Relaxed point defects in Hf2Ti3N4 (P-3m1)

Each is one defect in a periodic cell, named by the atoms that it adds and removes. Nearby atoms may have rearranged, and its site needn't be the most stable one. Unless it was free, the lattice is the bulk crystal's, which may come from another functional.

One interstitial F atom (FHf18N36Ti27), relaxed in r2SCAN with the lattice free:
82
Lattice="-4.6549 -8.0626 0 0 16.1252 0 0 26.8753 -12.4631" pbc="T T T"
N -4.654 22.398 -11.253
N -1.551 22.398 -11.253
N -0.004 25.079 -11.253
N -4.65 27.765 -11.253
N -1.555 27.765 -11.253
N -1.546 33.141 -11.253
N -3.102 19.705 -11.248
N -3.102 25.08 -11.242
N -3.102 30.456 -11.237
Hf -4.65 15.224 -9.923
Hf -3.102 17.908 -9.94
Hf -1.546 20.604 -9.94
Hf -3.102 23.289 -9.918
Hf -4.654 25.976 -9.918
Hf -1.551 25.976 -9.918
Hf -3.102 28.668 -9.923
Hf -0.004 28.667 -9.94
Hf -1.555 31.349 -9.923
N -3.102 16.124 -8.605
N -4.649 18.813 -8.628
N -1.556 18.813 -8.628
N -3.102 21.491 -8.628
N -0.001 21.496 -8.605
N -4.654 24.185 -8.608
N -1.551 24.185 -8.608
N -3.102 26.872 -8.608
N -1.549 29.559 -8.605
Ti -3.102 19.705 -7.523
Ti -4.644 11.641 -7.43
Ti -3.102 14.33 -7.401
Ti -1.544 17.01 -7.43
Ti -1.547 22.402 -7.43
Ti -3.102 25.08 -7.424
Ti -0.006 25.073 -7.43
Ti -1.56 27.766 -7.43
Ti -0.002 30.465 -7.43
F -3.102 19.705 -5.601
Ti -0.136 12.617 -5.052
Ti -3.102 17.756 -5.052
Ti -1.414 20.68 -5.052
Ti -3.102 7.157 -5.048
Ti -1.545 9.854 -5.048
Ti -3.102 12.531 -5.049
Ti -1.544 15.23 -5.049
Ti -0.005 17.917 -5.048
Ti -0.006 23.293 -5.049
N -3.102 5.387 -3.85
N -1.549 8.058 -3.863
N -3.102 10.749 -3.863
N -0.012 10.74 -3.85
N -0.001 16.121 -3.863
N -1.538 18.802 -3.85
N -4.635 13.446 -3.847
N -1.57 13.446 -3.847
N -3.102 16.1 -3.847
Hf -3.102 3.58 -2.553
Hf -3.102 8.955 -2.574
Hf -3.102 14.33 -2.551
Hf -1.55 6.277 -2.528
Hf -0.007 8.95 -2.528
Hf -4.646 11.639 -2.528
Hf -1.559 11.639 -2.528
Hf 0 14.34 -2.528
Hf -1.543 17.013 -2.528
N -4.65 -0.901 -1.21
N -3.102 1.79 -1.228
N -4.652 4.475 -1.228
N -1.552 4.475 -1.228
N -3.102 7.171 -1.225
N -4.648 9.848 -1.225
N -1.557 9.848 -1.225
N -3.102 12.543 -1.21
N -1.555 15.224 -1.21
Ti -4.647 -2.687 -0.009
Ti -3.102 -0.011 -0.009
Ti -4.628 2.699 -0.002
Ti -1.577 2.699 -0.002
Ti -3.102 5.342 -0.002
Ti -4.641 8.067 -0.007
Ti -1.564 8.067 -0.007
Ti -3.102 10.732 -0.007
Ti -1.558 13.438 -0.009
